Relaxed structures from a DFT study of these cases:
- the B step (close-packed, with a triangular microfacet) on the (111) surface of CoSi2; fluorite structure, unreconstructed, terrace ending in a whole Si-Co-Si layer, one layer high, from the vicinal (553) surface with terraces 14.1 Å wide
- the (553) surface of CoSi2; fluorite structure, unreconstructed, terrace ending in a whole Si-Co-Si layer, vicinal to (111)

They can include metastable forms, forms that only their symmetry keeps from distorting, and reference structures, such as a clean host or a free molecule. Many lattices were held, and may come from another functional.

A slab (25 Co and 50 Si atoms), relaxed in PBEsol:
75
Lattice="3.7571 0 0 1.8786 14.4296 0 0 0 29.6" pbc="T T F"
Si 3.757 6.388 6.097
Co 1.879 5.097 6.489
Si 1.879 9.517 6.769
Si 3.757 3.937 7.07
Co 3.757 8.322 7.194
Si 3.757 12.704 7.444
Si 1.879 7.072 7.686
Co 1.879 11.508 7.86
Si 3.757 1.446 8.074
Si 3.757 10.279 8.403
Co 1.879 0.278 8.533
Si 1.879 4.642 8.722
Si 1.879 13.453 9.083
Co 3.757 3.428 9.279
Si 3.757 7.825 9.418
Si 1.879 2.2 9.797
Co 1.879 6.591 9.942
Si 1.879 11.005 10.096
Si 3.757 5.384 10.487
Co 3.757 9.775 10.648
Si 3.757 14.194 10.777
Si 1.879 8.551 11.162
Co 1.879 12.959 11.326
Si 3.757 2.928 11.522
Si 3.757 11.737 11.851
Co 1.879 1.695 12.044
Si 1.879 6.115 12.198
Si 3.757 0.472 12.549
Co 3.757 4.889 12.728
Si 3.757 9.291 12.892
Si 1.879 3.66 13.247
Co 1.879 8.068 13.419
Si 1.879 12.476 13.578
Si 3.757 6.845 13.933
Co 3.757 11.249 14.101
Si 1.879 1.224 14.29
Si 1.879 10.026 14.619
Co 0 0 14.8
Si 3.757 4.404 14.981
Si 3.757 13.206 15.31
Co 1.879 3.181 15.499
Si 1.879 7.585 15.667
Si 3.757 1.953 16.022
Co 3.757 6.362 16.181
Si 3.757 10.769 16.353
Si 1.879 5.139 16.708
Co 1.879 9.541 16.872
Si 1.879 13.957 17.051
Si 3.757 8.314 17.402
Co 3.757 12.734 17.556
Si 1.879 2.692 17.749
Si 1.879 11.502 18.078
Co 3.757 1.471 18.274
Si 3.757 5.879 18.438
Si 1.879 0.235 18.823
Co 1.879 4.654 18.952
Si 1.879 9.046 19.113
Si 3.757 3.425 19.504
Co 3.757 7.838 19.658
Si 3.757 12.23 19.803
Si 1.879 6.605 20.182
Co 1.879 11.002 20.321
Si 3.757 0.976 20.517
Si 3.757 9.788 20.878
Co 3.757 14.152 21.067
Si 1.879 4.151 21.197
Si 1.879 12.983 21.526
Co 3.757 2.922 21.74
Si 3.757 7.357 21.914
Si 1.879 1.726 22.156
Co 1.879 6.108 22.406
Si 1.879 10.493 22.53
Si 3.757 4.913 22.831
Co 3.757 9.332 23.111
Si 1.879 8.042 23.503

A slab (18 Co and 36 Si atoms), relaxed in PBEsol:
54
Lattice="3.7571 0 0 1.8786 14.4296 0 0 0 24.8" pbc="T T F"
Si 0.939 3.075 6.139
Co 2.818 1.781 6.524
Si 2.818 6.201 6.846
Si 0.939 0.62 7.107
Co 0.939 5.008 7.257
Si 4.696 9.383 7.507
Si 2.818 3.756 7.716
Co 2.818 8.193 7.933
Si 2.818 12.567 8.109
Si 0.939 6.967 8.451
Co 4.696 11.397 8.571
Si 2.818 1.325 8.757
Si 2.818 10.157 9.113
Co 0.939 0.113 9.315
Si 0.939 4.518 9.478
Si 4.696 13.325 9.818
Co 2.818 3.283 9.974
Si 2.818 7.697 10.164
Si 0.939 2.081 10.495
Co 0.939 6.474 10.705
Si 4.696 10.899 10.817
Si 2.818 5.246 11.182
Co 2.818 9.672 11.358
Si 2.818 14.058 11.555
Si 4.696 8.457 11.852
Co 4.696 12.832 12.067
Si 2.818 2.813 12.233
Si 2.818 11.617 12.567
Co 0.939 1.597 12.733
Si 0.939 5.972 12.948
Si 2.818 0.371 13.245
Co 2.818 4.758 13.442
Si 2.818 9.183 13.618
Si 0.939 3.531 13.983
Co 4.696 7.956 14.095
Si 4.696 12.349 14.305
Si 2.818 6.733 14.636
Co 2.818 11.147 14.826
Si 0.939 1.104 14.982
Si 4.696 9.912 15.322
Co 4.696 14.317 15.485
Si 2.818 4.273 15.687
Si 2.818 13.104 16.043
Co 0.939 3.033 16.229
Si 4.696 7.462 16.349
Si 2.818 1.862 16.691
Co 2.818 6.237 16.867
Si 2.818 10.674 17.084
Si 0.939 5.047 17.293
Co 4.696 9.421 17.543
Si 4.696 13.809 17.693
Si 2.818 8.228 17.954
Co 2.818 12.649 18.276
Si 4.696 11.355 18.661

A slab (25 Co and 52 Si atoms), relaxed in PBEsol:
77
Lattice="3.7571 0 0 1.8786 14.4296 0 0 0 29.6" pbc="T T F"
Si 3.757 6.352 6.113
Si 1.879 0.759 6.306
Co 1.879 5.067 6.496
Si 1.879 9.522 6.79
Si 3.757 3.875 7.052
Co 3.757 8.312 7.191
Si 3.757 12.747 7.373
Si 1.879 7.056 7.681
Co 1.879 11.554 7.844
Si 3.757 1.489 7.934
Si 3.757 10.289 8.379
Co 1.879 0.316 8.55
Si 1.879 4.616 8.722
Si 1.879 13.495 9.098
Co 3.757 3.388 9.277
Si 3.757 7.812 9.416
Si 1.879 2.196 9.851
Co 1.879 6.574 9.936
Si 1.879 11.021 10.082
Si 3.757 5.361 10.474
Co 3.757 9.782 10.623
Si 3.757 14.204 10.802
Si 1.879 8.549 11.14
Co 1.879 12.958 11.332
Si 3.757 2.927 11.527
Si 3.757 11.735 11.838
Co 1.879 1.707 12.08
Si 1.879 6.11 12.192
Si 3.757 0.477 12.555
Co 3.757 4.89 12.731
Si 3.757 9.288 12.871
Si 1.879 3.671 13.265
Co 1.879 8.066 13.403
Si 1.879 12.47 13.578
Si 3.757 6.845 13.938
Co 3.757 11.241 14.087
Si 1.879 1.228 14.309
Si 1.879 10.019 14.612
Co 0 0 14.8
Si 3.757 4.41 14.988
Si 3.757 13.202 15.291
Co 1.879 3.189 15.513
Si 1.879 7.584 15.662
Si 3.757 1.96 16.022
Co 3.757 6.363 16.197
Si 3.757 10.758 16.335
Si 1.879 5.141 16.729
Co 1.879 9.54 16.869
Si 1.879 13.953 17.045
Si 3.757 8.32 17.408
Co 3.757 12.722 17.52
Si 1.879 2.694 17.762
Si 1.879 11.503 18.073
Co 3.757 1.471 18.268
Si 3.757 5.881 18.46
Si 1.879 0.225 18.798
Co 1.879 4.647 18.977
Si 1.879 9.069 19.126
Si 3.757 3.409 19.518
Co 3.757 7.856 19.664
Si 3.757 12.234 19.749
Si 1.879 6.618 20.184
Co 1.879 11.042 20.323
Si 3.757 0.935 20.502
Si 3.757 9.814 20.878
Co 3.757 14.114 21.05
Si 1.879 4.14 21.221
Si 1.879 12.94 21.666
Co 3.757 2.876 21.756
Si 3.757 7.374 21.919
Si 1.879 1.682 22.227
Co 1.879 6.117 22.409
Si 1.879 10.554 22.548
Si 3.757 4.908 22.81
Co 3.757 9.363 23.104
Si 3.757 13.67 23.294
Si 1.879 8.078 23.487

A slab (18 Co and 38 Si atoms), relaxed in PBEsol:
56
Lattice="3.7571 0 0 1.8786 14.4296 0 0 0 24.8" pbc="T T F"
Si 0.939 3.053 6.13
Si 4.696 11.79 6.366
Co 2.818 1.768 6.509
Si 2.818 6.221 6.852
Si 0.939 0.576 7.07
Co 0.939 5.01 7.233
Si 4.696 9.444 7.411
Si 2.818 3.751 7.687
Co 2.818 8.251 7.903
Si 2.818 12.588 7.929
Si 0.939 6.992 8.419
Co 4.696 11.433 8.635
Si 2.818 1.301 8.732
Si 2.818 10.19 9.153
Co 0.939 0.061 9.285
Si 0.939 4.517 9.451
Co 2.818 3.274 9.942
Si 4.696 13.319 9.888
Si 2.818 7.721 10.139
Si 0.939 2.056 10.442
Co 0.939 6.486 10.665
Si 4.696 10.895 10.872
Si 2.818 5.253 11.142
Co 2.818 9.651 11.398
Si 2.818 14.041 11.542
Si 4.696 8.434 11.883
Co 4.696 12.835 12.124
Si 2.818 2.819 12.201
Si 2.818 11.611 12.599
Co 0.939 1.594 12.676
Si 0.939 5.995 12.917
Si 2.818 0.388 13.258
Co 2.818 4.779 13.402
Si 2.818 9.177 13.658
Si 0.939 3.534 13.928
Co 4.696 7.944 14.135
Si 4.696 12.373 14.358
Si 2.818 6.709 14.661
Si 0.939 1.11 14.912
Co 2.818 11.155 14.858
Si 4.696 9.913 15.349
Co 4.696 14.369 15.515
Si 2.818 4.239 15.647
Si 2.818 13.129 16.068
Co 0.939 2.997 16.165
Si 4.696 7.438 16.381
Si 2.818 1.842 16.871
Co 2.818 6.178 16.897
Si 2.818 10.679 17.113
Si 0.939 4.985 17.389
Co 4.696 9.419 17.567
Si 4.696 13.854 17.73
Si 2.818 8.209 17.948
Co 2.818 12.662 18.291
Si 0.939 2.64 18.434
Si 4.696 11.376 18.67

A slab (26 Co and 50 Si atoms), relaxed in PBEsol:
76
Lattice="3.7571 0 0 1.8786 14.4296 0 0 0 29.3" pbc="T T F"
Co 0.939 3.712 6.078
Si 4.696 7.917 6.286
Si 2.818 2.64 6.576
Co 2.818 6.603 6.673
Si 2.818 11.088 6.958
Si 0.939 5.512 7.331
Co 4.696 9.864 7.366
Si 4.696 14.286 7.582
Si 2.818 8.615 7.868
Co 2.818 13.109 8.014
Si 0.939 3.085 8.256
Si 4.696 11.844 8.563
Co 2.818 1.859 8.709
Si 2.818 6.218 8.953
Si 0.939 0.617 9.27
Co 0.939 5.003 9.523
Si 4.696 9.412 9.601
Si 2.818 3.774 10.033
Co 2.818 8.179 10.131
Si 2.818 12.605 10.257
Si 0.939 6.979 10.697
Co 4.696 11.377 10.815
Si 2.818 1.352 10.988
Si 2.818 10.147 11.331
Co 0.939 0.114 11.514
Si 0.939 4.511 11.758
Si 4.696 13.321 12.033
Co 2.818 3.277 12.267
Si 2.818 7.702 12.389
Si 0.939 2.05 12.76
Co 0.939 6.478 12.939
Si 4.696 10.888 13.064
Si 2.818 5.246 13.462
Co 2.818 9.66 13.586
Si 2.818 14.068 13.773
Si 4.696 8.445 14.116
Co 4.696 12.844 14.286
Si 2.818 2.809 14.513
Si 2.818 11.62 14.787
Co 0.939 1.586 15.014
Si 0.939 5.984 15.184
Si 2.818 0.361 15.527
Co 2.818 4.77 15.714
Si 2.818 9.183 15.838
Si 0.939 3.541 16.236
Co 4.696 7.951 16.361
Si 4.696 12.379 16.54
Si 2.818 6.728 16.911
Co 2.818 11.153 17.033
Si 0.939 1.108 17.267
Si 4.696 9.919 17.542
Co 4.696 14.315 17.786
Si 2.818 4.282 17.969
Si 2.818 13.078 18.312
Co 0.939 3.052 18.485
Si 4.696 7.451 18.603
Si 2.818 1.825 19.043
Co 2.818 6.25 19.169
Si 2.818 10.656 19.267
Si 0.939 5.017 19.699
Co 4.696 9.426 19.777
Si 4.696 13.813 20.03
Si 2.818 8.212 20.347
Co 2.818 12.571 20.591
Si 0.939 2.586 20.737
Si 4.696 11.345 21.044
Co 2.818 1.32 21.286
Si 2.818 5.814 21.432
Si 0.939 0.144 21.718
Co 0.939 4.565 21.934
Si 4.696 8.918 21.969
Si 2.818 3.341 22.342
Co 2.818 7.827 22.627
Si 2.818 11.79 22.724
Si 0.939 6.512 23.014
Co 4.696 10.718 23.222

A slab (19 Co and 36 Si atoms), relaxed in PBEsol:
55
Lattice="3.7571 0 0 1.8786 14.4296 0 0 0 24.5" pbc="T T F"
Co 1.879 0.429 6.103
Si 1.879 4.605 6.344
Si 1.879 13.791 6.588
Co 3.757 3.303 6.732
Si 3.757 7.758 7.03
Si 1.879 2.216 7.365
Co 1.879 6.543 7.442
Si 1.879 10.953 7.621
Si 3.757 5.299 7.927
Co 3.757 9.784 8.065
Si 3.757 14.207 8.272
Si 1.879 8.529 8.613
Co 1.879 12.977 8.708
Si 3.757 2.905 9.005
Si 3.757 11.745 9.268
Co 1.879 1.694 9.548
Si 1.879 6.091 9.68
Si 3.757 0.472 10.025
Co 3.757 4.861 10.198
Si 3.757 9.288 10.307
Si 1.879 3.668 10.736
Co 1.879 8.067 10.873
Si 1.879 12.488 10.991
Si 3.757 6.845 11.37
Co 3.757 11.255 11.513
Si 1.879 1.23 11.785
Si 1.879 10.037 12.037
Co 0 0 12.25
Si 3.757 4.392 12.463
Si 3.757 13.2 12.715
Co 1.879 3.175 12.987
Si 1.879 7.585 13.13
Si 3.757 1.942 13.509
Co 3.757 6.363 13.627
Si 3.757 10.761 13.764
Si 1.879 5.141 14.193
Co 1.879 9.569 14.302
Si 1.879 13.958 14.475
Si 3.757 8.339 14.82
Co 3.757 12.735 14.952
Si 1.879 2.685 15.232
Si 1.879 11.524 15.495
Co 3.757 1.453 15.792
Si 3.757 5.9 15.887
Si 1.879 0.223 16.228
Co 1.879 4.645 16.435
Si 1.879 9.131 16.573
Si 3.757 3.476 16.879
Co 3.757 7.887 17.058
Si 3.757 12.214 17.135
Si 1.879 6.672 17.47
Co 1.879 11.126 17.768
Si 3.757 0.638 17.912
Si 3.757 9.825 18.156
Co 3.757 14.001 18.397
